Relaxed structures from a DFT study of these cases:
- a 2-atom Ru cluster on monolayer 1T-HfS2
- a single Ru adatom on monolayer 1T-HfS2
- a 3-atom Ru cluster on monolayer 1T-HfS2
- a 4-atom Ru cluster on monolayer 1T-HfS2
- a 5-atom Ru cluster on monolayer 1T-HfS2
- a 6-atom Ru cluster on monolayer 1T-HfS2

They can include metastable forms and reference structures, such as a clean host or a free molecule. Learned potentials proposed many of the starting structures, and made any amorphous part.

A slab (Hf16Ru6S32, net moment 2 μB), relaxed in r2SCAN+rVV10:
54
Lattice="14.534 0 0 7.267 12.5868 0 0 0 21.4" pbc="T T F"
S 5.435 5.227 1.889
S 14.534 8.405 1.949
S 18.142 8.429 1.939
S 3.622 2.059 1.972
S 7.279 2.069 1.964
S 10.915 2.1 1.998
S 14.522 2.104 1.98
S 9.11 5.24 1.951
S 12.75 5.271 2.026
S 16.317 5.267 1.96
S 7.275 8.416 1.96
S 9.099 11.548 1.999
S 12.715 11.513 2.035
S 16.323 11.551 2.031
S 20 11.579 1.994
S 10.942 8.408 2.153
Hf 3.636 6.267 3.341
Hf 7.209 6.268 3.331
Hf 19.936 9.445 3.338
Hf 10.894 0 3.416
Hf 5.449 3.127 3.363
Hf 9.068 3.111 3.412
Hf 12.743 3.149 3.446
Hf 16.349 3.157 3.382
Hf 10.885 6.213 3.378
Hf 16.335 9.432 3.43
Hf 9.025 9.452 3.432
Hf 0.032 0.033 3.468
Hf 3.636 0.022 3.471
Hf 7.226 0.014 3.472
Hf 14.576 6.356 3.48
Hf 12.817 9.431 3.512
S 3.653 4.226 4.8
S 7.251 4.207 4.801
S 5.471 7.349 4.782
S 9.087 1.067 4.889
S 12.716 1.055 4.887
S 1.82 1.214 4.929
S 5.428 1.22 4.925
S 10.88 4.162 4.865
S 14.558 4.204 4.869
S 8.996 7.183 4.878
S 16.534 7.276 4.908
S 7.148 10.476 4.938
S 18.171 10.476 4.856
S 10.886 10.435 5.004
S 12.658 7.102 5.087
S 14.637 10.596 5.089
Ru 14.577 8.377 5.454
Ru 9.08 11.547 5.538
Ru 12.668 11.59 5.597
Ru 9.514 9.074 6.103
Ru 12.116 9.105 6.189
Ru 10.816 10.94 7.381

A slab (Hf16Ru6S32), relaxed in r2SCAN+rVV10:
54
Lattice="14.534 0 0 7.267 12.5868 0 0 0 21.4" pbc="T T F"
S 5.438 5.227 1.896
S 14.53 8.411 1.947
S 18.139 8.429 1.942
S 3.62 2.055 1.973
S 7.275 2.065 1.964
S 10.912 2.098 1.988
S 14.523 2.106 1.975
S 9.104 5.244 1.959
S 12.74 5.27 2.022
S 16.315 5.27 1.961
S 7.276 8.416 1.965
S 9.103 11.535 2.001
S 12.717 11.509 2.038
S 16.322 11.548 2.029
S 19.997 11.577 1.983
S 10.943 8.409 2.156
Hf 3.634 6.269 3.34
Hf 7.209 6.269 3.34
Hf 19.938 9.444 3.341
Hf 10.895 0.001 3.41
Hf 5.449 3.121 3.367
Hf 9.07 3.116 3.406
Hf 12.739 3.152 3.436
Hf 16.344 3.162 3.383
Hf 10.891 6.22 3.391
Hf 9.028 9.446 3.441
Hf 16.337 9.435 3.434
Hf 0.026 0.031 3.453
Hf 3.64 0.019 3.465
Hf 7.232 0.013 3.476
Hf 14.565 6.366 3.478
Hf 12.821 9.43 3.52
S 3.651 4.228 4.796
S 7.253 4.202 4.802
S 5.463 7.351 4.787
S 9.091 1.069 4.883
S 12.721 1.053 4.878
S 1.82 1.207 4.918
S 5.431 1.215 4.925
S 10.884 4.156 4.862
S 14.553 4.205 4.862
S 8.995 7.183 4.888
S 16.529 7.277 4.91
S 7.144 10.484 4.931
S 18.175 10.48 4.854
S 10.894 10.44 5.015
S 12.648 7.092 5.09
S 14.664 10.601 5.099
Ru 14.569 8.381 5.446
Ru 9.082 11.544 5.541
Ru 12.679 11.584 5.596
Ru 9.538 9.07 6.12
Ru 12.136 9.105 6.209
Ru 10.817 10.95 7.387

A slab (Hf16Ru6S32, net moment 2 μB), relaxed in r2SCAN+rVV10:
54
Lattice="14.534 0 0 7.267 12.5868 0 0 0 21.4" pbc="T T F"
S 7.254 2.085 1.941
S 9.05 5.237 1.884
S 12.721 5.222 1.924
S 18.191 8.422 1.95
S 3.622 2.088 1.984
S 10.907 2.05 1.968
S 14.549 2.07 2.005
S 5.426 5.291 1.954
S 16.397 5.253 2.001
S 10.861 8.425 1.961
S 7.248 8.462 2.011
S 16.363 11.509 2.02
S 12.722 11.557 1.952
S 14.585 8.402 2.097
S 19.959 11.546 2.082
S 9.103 11.563 2.056
Hf 14.518 6.209 3.324
Hf 10.84 6.264 3.314
Hf 7.268 0.039 3.415
Hf 1.844 3.142 3.435
Hf 9.075 3.135 3.351
Hf 12.702 3.105 3.403
Hf 5.443 3.176 3.365
Hf 7.269 6.287 3.358
Hf 9.059 9.46 3.446
Hf 12.654 9.458 3.359
Hf 0.003 0.002 3.465
Hf 3.692 0.024 3.494
Hf 10.846 0.011 3.501
Hf 18.206 6.364 3.465
Hf 16.46 9.421 3.492
Hf 19.972 9.446 3.49
S 7.287 4.234 4.792
S 10.883 4.204 4.787
S 14.516 4.168 4.836
S 12.651 7.158 4.832
S 9.116 7.319 4.814
S 1.839 1.063 4.908
S 12.707 1.079 4.907
S 5.479 1.249 4.904
S 9.04 1.22 4.913
S 3.654 4.217 4.854
S 5.604 7.272 4.932
S 14.505 10.362 4.911
S 7.265 10.49 4.926
S 10.857 10.444 5.005
S 16.257 7.097 5.053
S 18.219 10.606 5.142
Ru 18.17 8.377 5.463
Ru 12.82 11.606 5.494
Ru 16.201 11.58 5.573
Ru 13.083 9.075 6.026
Ru 15.705 9.069 6.209
Ru 14.421 10.752 7.497

A slab (Hf16Ru6S32, net moment 4 μB), relaxed in r2SCAN+rVV10:
54
Lattice="14.534 0 0 7.267 12.5868 0 0 0 21.4" pbc="T T F"
S 14.493 2.145 1.895
S 9.082 5.18 1.914
S 16.344 5.256 1.935
S 9.098 11.552 1.913
S 3.683 2.124 1.963
S 5.486 5.243 2.02
S 12.656 5.218 1.952
S 10.937 8.347 1.976
S 7.293 8.363 2.031
S 14.561 8.415 1.993
S 18.152 8.38 1.988
S 12.77 11.542 1.997
S 19.917 11.576 1.963
S 7.251 2.112 2.107
S 10.82 2.068 2.059
S 16.35 11.508 2.099
Hf 14.536 0.073 3.3
Hf 16.334 3.143 3.328
Hf 14.465 6.263 3.338
Hf 9.162 9.468 3.314
Hf 19.969 9.502 3.318
Hf 3.656 0.027 3.37
Hf 12.682 3.151 3.417
Hf 7.381 6.216 3.434
Hf 18.134 6.239 3.397
Hf 12.725 9.425 3.429
Hf 7.253 0.005 3.496
Hf 10.869 0.022 3.502
Hf 5.421 3.179 3.526
Hf 9.059 3.161 3.543
Hf 10.843 6.228 3.457
Hf 16.347 9.393 3.521
S 12.766 1.018 4.847
S 1.803 1.063 4.775
S 14.519 4.168 4.8
S 12.71 7.312 4.841
S 10.931 10.532 4.817
S 7.411 10.642 4.811
S 5.4 1.025 4.915
S 3.463 4.128 4.908
S 11.01 4.131 4.948
S 16.172 7.223 4.895
S 5.651 7.474 4.876
S 14.525 10.457 4.925
S 9.074 1.042 4.967
S 9.238 7.569 4.98
S 18.217 10.485 5.038
S 7.141 4.119 5.141
Ru 9.047 5.267 5.428
Ru 18.213 8.089 5.524
Ru 5.273 5.44 5.564
Ru 5.94 9.347 6.002
Ru 7.286 7.052 6.241
Ru 5.198 7.343 7.489

A slab (Hf16Ru6S32), relaxed in r2SCAN+rVV10:
54
Lattice="14.534 0 0 7.267 12.5868 0 0 0 21.4" pbc="T T F"
S 5.579 4.955 1.439
S 7.583 8.423 1.439
S 18.216 8.362 1.463
S 9.338 5.098 1.692
S 7.309 2.126 2.011
S 16.116 5.188 1.975
S 14.413 8.173 1.977
S 10.898 8.342 2.012
S 12.74 11.524 2.013
S 16.48 11.751 1.976
S 19.915 11.767 1.974
S 3.56 2.144 2.056
S 9.007 11.577 2.056
S 14.42 2.163 2.176
S 10.945 2.067 2.332
S 12.768 5.223 2.333
Hf 3.745 6.106 2.705
Hf 7.374 6.231 2.702
Hf 5.669 9.434 2.705
Hf 16.351 9.438 2.762
Hf 3.631 0.002 3.408
Hf 5.492 3.193 3.356
Hf 9.064 9.379 3.356
Hf 7.281 0.009 3.473
Hf 14.506 0.047 3.528
Hf 16.296 3.147 3.529
Hf 9.038 3.208 3.466
Hf 10.825 6.302 3.464
Hf 12.716 9.424 3.476
Hf 12.641 3.192 3.731
Hf 14.665 6.365 3.782
Hf 18.172 12.445 3.777
S 5.46 7.335 4.163
S 14.675 10.408 4.742
S 5.423 1.066 4.824
S 10.87 10.505 4.825
S 1.834 1.038 4.925
S 9.009 1.052 4.933
S 3.549 4.423 4.897
Ru 5.716 5.301 4.944
S 12.679 7.406 4.935
Ru 7.351 8.13 4.943
S 7.027 10.445 4.896
Ru 8.469 5.6 4.994
S 12.77 1.015 5.087
S 14.59 4.167 5.089
S 10.652 4.341 5.085
Ru 17.965 6.819 5.08
Ru 16.792 9.183 5.112
Ru 19.428 9.349 5.08
S 7.247 3.654 5.39
S 9.543 7.632 5.391
S 15.846 7.214 5.83
S 18.026 10.989 5.821

A slab (Hf16Ru6S32), relaxed in PBEsol:
54
Lattice="14.3895 0 0 7.1948 12.4617 0 0 0 21.1873" pbc="T T F"
S 5.344 5.173 1.837
S 7.203 2.023 1.914
S 3.586 2.061 1.897
S 14.383 2.096 1.93
S 9.042 5.183 1.899
S 16.156 5.263 1.902
S 7.152 8.333 1.881
S 14.398 8.357 1.901
S 17.956 8.36 1.941
S 8.997 11.462 1.891
S 10.825 2.048 1.957
S 12.61 5.211 1.985
S 12.594 11.386 1.99
S 16.175 11.432 2.025
S 19.834 11.435 2.028
S 10.834 8.306 2.078
Hf 7.146 6.178 3.235
Hf 5.401 3.096 3.314
Hf 8.983 3.082 3.343
Hf 16.189 3.169 3.331
Hf 17.973 6.217 3.339
Hf 8.918 9.381 3.27
Hf 3.598 0.042 3.381
Hf 10.789 0.002 3.431
Hf 14.43 0.083 3.401
Hf 12.61 3.139 3.419
Hf 10.792 6.167 3.408
Hf 14.413 6.319 3.418
Hf 19.723 9.309 3.376
Hf 7.156 0.011 3.462
Hf 12.677 9.321 3.468
Hf 16.165 9.348 3.453
S 7.184 4.157 4.747
S 10.767 4.083 4.842
S 3.628 4.189 4.773
S 14.41 4.19 4.828
S 8.872 7.069 4.825
S 5.451 7.253 4.775
S 12.629 1.038 4.871
S 8.996 1.069 4.874
S 5.362 1.202 4.891
S 1.823 1.277 4.865
S 16.333 7.203 4.906
S 10.713 10.32 4.932
S 18 10.372 4.882
S 7.189 10.214 5.048
S 12.512 7.015 5.071
S 14.488 10.511 5.104
Ru 14.392 8.309 5.415
Ru 8.971 11.55 5.462
Ru 12.484 11.452 5.543
Ru 9.195 9.046 5.917
Ru 11.922 8.979 6.154
Ru 10.608 10.699 7.292

A slab (Hf16Ru6S32), relaxed in rev-vdW-DF2:
54
Lattice="14.5171 0 0 7.2586 12.5722 0 0 0 21.3752" pbc="T T F"
S 7.266 2.059 1.937
S 5.421 5.22 1.865
S 9.101 5.238 1.932
S 16.291 5.272 1.944
S 7.259 8.408 1.938
S 14.517 8.405 1.93
S 18.118 8.421 1.925
S 3.611 2.056 1.95
S 10.907 2.092 1.97
S 14.505 2.101 1.965
S 12.729 5.263 2.012
S 9.091 11.526 1.994
S 12.7 11.489 2.028
S 16.304 11.533 2.012
S 19.981 11.564 1.977
S 10.93 8.403 2.146
Hf 5.444 3.124 3.349
Hf 3.63 6.262 3.339
Hf 7.198 6.255 3.314
Hf 19.912 9.428 3.342
Hf 10.883 0.002 3.409
Hf 9.06 3.113 3.392
Hf 12.725 3.148 3.44
Hf 16.323 3.167 3.379
Hf 10.88 6.21 3.392
Hf 9.001 9.429 3.431
Hf 16.324 9.422 3.434
Hf 0.025 0.034 3.462
Hf 3.638 0.031 3.459
Hf 7.227 0.018 3.466
Hf 14.548 6.366 3.477
Hf 12.813 9.411 3.517
S 3.652 4.222 4.802
S 7.244 4.196 4.797
S 5.465 7.338 4.791
S 12.704 1.049 4.895
S 9.081 1.071 4.889
S 1.824 1.222 4.931
S 5.428 1.226 4.932
S 10.867 4.143 4.871
S 14.536 4.208 4.874
S 8.97 7.15 4.89
S 16.514 7.267 4.926
S 18.154 10.467 4.868
S 10.871 10.416 5.014
S 7.135 10.463 4.963
S 12.629 7.078 5.109
S 14.663 10.604 5.116
Ru 14.555 8.38 5.462
Ru 9.071 11.546 5.568
Ru 12.665 11.575 5.611
Ru 9.486 9.045 6.101
Ru 12.116 9.092 6.238
Ru 10.797 10.905 7.387

A slab (Hf16Ru6S32), relaxed in PBEsol:
54
Lattice="14.3895 0 0 7.1948 12.4617 0 0 0 21.1873" pbc="T T F"
S 8.938 5.174 1.838
S 10.801 2.024 1.914
S 3.59 2.094 1.932
S 7.184 2.061 1.896
S 12.636 5.179 1.893
S 5.364 5.263 1.904
S 10.747 8.333 1.882
S 7.163 8.361 1.947
S 17.998 8.354 1.903
S 12.593 11.465 1.891
S 14.422 2.045 1.96
S 16.213 5.208 1.98
S 9.041 11.435 2.034
S 16.192 11.387 1.988
S 19.775 11.431 2.029
S 14.434 8.31 2.069
Hf 10.742 6.177 3.234
Hf 8.997 3.097 3.315
Hf 12.581 3.079 3.345
Hf 5.396 3.17 3.33
Hf 7.18 6.217 3.345
Hf 12.515 9.381 3.266
Hf 7.198 0.045 3.378
Hf 14.389 0.001 3.437
Hf 3.639 0.083 3.406
Hf 1.816 3.139 3.42
Hf 14.388 6.168 3.389
Hf 18.01 6.318 3.422
Hf 8.931 9.309 3.381
Hf 10.755 0.011 3.461
Hf 16.274 9.319 3.464
Hf 19.763 9.348 3.458
S 10.783 4.158 4.747
S 14.366 4.09 4.838
S 3.617 4.189 4.829
S 7.224 4.187 4.775
S 12.475 7.073 4.813
S 9.049 7.251 4.777
S 1.837 1.039 4.875
S 12.592 1.07 4.876
S 8.958 1.202 4.889
S 5.422 1.278 4.866
S 5.538 7.203 4.913
S 14.311 10.319 4.93
S 7.207 10.371 4.889
S 16.104 7.02 5.059
S 10.793 10.212 5.051
S 18.083 10.511 5.103
Ru 17.986 8.311 5.419
Ru 16.081 11.454 5.543
Ru 12.572 11.551 5.461
Ru 12.79 9.046 5.912
Ru 15.518 8.982 6.156
Ru 14.204 10.699 7.291

A slab (Hf16Ru6S32), relaxed in rev-vdW-DF2:
54
Lattice="14.5171 0 0 7.2586 12.5722 0 0 0 21.3752" pbc="T T F"
S 7.242 2.062 1.944
S 10.896 2.055 1.938
S 9.043 5.22 1.863
S 12.731 5.232 1.926
S 5.406 5.28 1.941
S 7.23 8.425 1.937
S 10.878 8.408 1.931
S 18.151 8.408 1.931
S 3.619 2.101 1.964
S 14.538 2.084 1.974
S 16.362 5.259 2.008
S 12.715 11.536 1.978
S 16.332 11.491 2.026
S 19.937 11.531 2.025
S 9.096 11.559 1.996
S 14.563 8.399 2.133
Hf 9.073 3.125 3.348
Hf 7.255 6.262 3.346
Hf 10.829 6.251 3.302
Hf 7.264 0.035 3.448
Hf 14.512 0.001 3.423
Hf 12.69 3.111 3.388
Hf 1.837 3.151 3.441
Hf 5.436 3.171 3.376
Hf 14.51 6.211 3.388
Hf 9.02 9.421 3.359
Hf 12.631 9.438 3.4
Hf 3.655 0.041 3.461
Hf 10.854 0.017 3.474
Hf 18.176 6.366 3.474
Hf 16.439 9.41 3.512
Hf 19.95 9.423 3.451
S 7.284 4.224 4.804
S 10.874 4.197 4.793
S 9.102 7.334 4.796
S 1.823 1.05 4.9
S 12.708 1.074 4.896
S 5.457 1.24 4.926
S 9.052 1.224 4.931
S 14.496 4.142 4.868
S 3.647 4.21 4.872
S 12.601 7.144 4.875
S 5.617 7.266 4.933
S 7.268 10.466 4.883
S 10.791 10.44 4.984
S 14.491 10.416 4.995
S 16.252 7.073 5.106
S 18.282 10.603 5.124
Ru 18.17 8.378 5.461
Ru 12.705 11.571 5.55
Ru 16.278 11.569 5.604
Ru 13.074 9.063 6.063
Ru 15.718 9.085 6.226
Ru 14.406 10.886 7.38
